Relaxed point defects in ScReC2 (P63/mmc)

Each is one defect in a periodic cell, named by the atoms that it adds and removes. Nearby atoms may have rearranged, and its site needn't be the most stable one. Unless it was free, the lattice is the bulk crystal's, which may come from another functional.

One interstitial H atom (C28HRe14Sc14), relaxed in r2SCAN with the lattice free:
57
Lattice="6.0961 5.2794 0 1.524 -7.9191 0 0 0 -10.7034" pbc="T T T"
C 1.521 -4.399 -9.272
C 4.579 -4.399 -9.272
C 3.048 -1.768 -9.272
C 6.091 -1.758 -9.272
C 1.524 0.878 -9.265
C 4.576 0.88 -9.272
C 6.096 3.514 -9.272
Re 1.502 -6.147 -8.04
Re 3.051 -3.526 -8.03
Re 6.099 -3.517 -8.03
Re 1.524 -0.909 -8.04
Re 4.567 -0.882 -8.03
Re 3.072 1.771 -8.04
Re 6.096 1.758 -8.031
C 1.524 0.878 -6.906
C 1.526 -4.395 -6.796
C 4.575 -4.399 -6.797
C 3.05 -1.765 -6.797
C 6.093 -1.761 -6.797
C 4.578 0.873 -6.796
C 6.09 3.515 -6.796
H 1.524 0.878 -5.792
Sc 1.512 -2.625 -5.361
Sc 4.572 -2.642 -5.364
Sc 6.118 0 -5.361
Sc 4.564 2.618 -5.361
Sc 3.049 -5.19 -5.309
Sc 7.541 -2.687 -5.309
Sc 3.128 -0.048 -5.309
C 1.531 -6.165 -3.922
C 3.045 -3.503 -3.909
C 6.082 -3.534 -3.909
C 1.524 -0.874 -3.922
C 4.59 -0.888 -3.909
C 3.042 1.753 -3.922
C 6.096 1.758 -3.918
Re 1.523 -4.401 -2.684
Re 4.568 -4.404 -2.683
Re 3.048 -1.757 -2.683
Re 6.101 -1.764 -2.683
Re 1.524 0.878 -2.68
Re 4.574 0.879 -2.684
Re 6.097 3.516 -2.684
C 1.525 -6.161 -1.446
C 3.047 -3.522 -1.446
C 6.097 -3.523 -1.446
C 1.524 -0.881 -1.446
C 4.573 -0.881 -1.446
C 3.048 1.757 -1.446
C 6.096 1.758 -1.448
Sc 3.049 -5.281 -0.006
Sc 1.524 -2.643 -0.011
Sc 4.572 -2.642 -0.008
Sc 0 -0.002 -0.006
Sc 3.048 -0.002 -0.006
Sc 6.095 -0.001 -0.011
Sc 4.574 2.638 -0.011
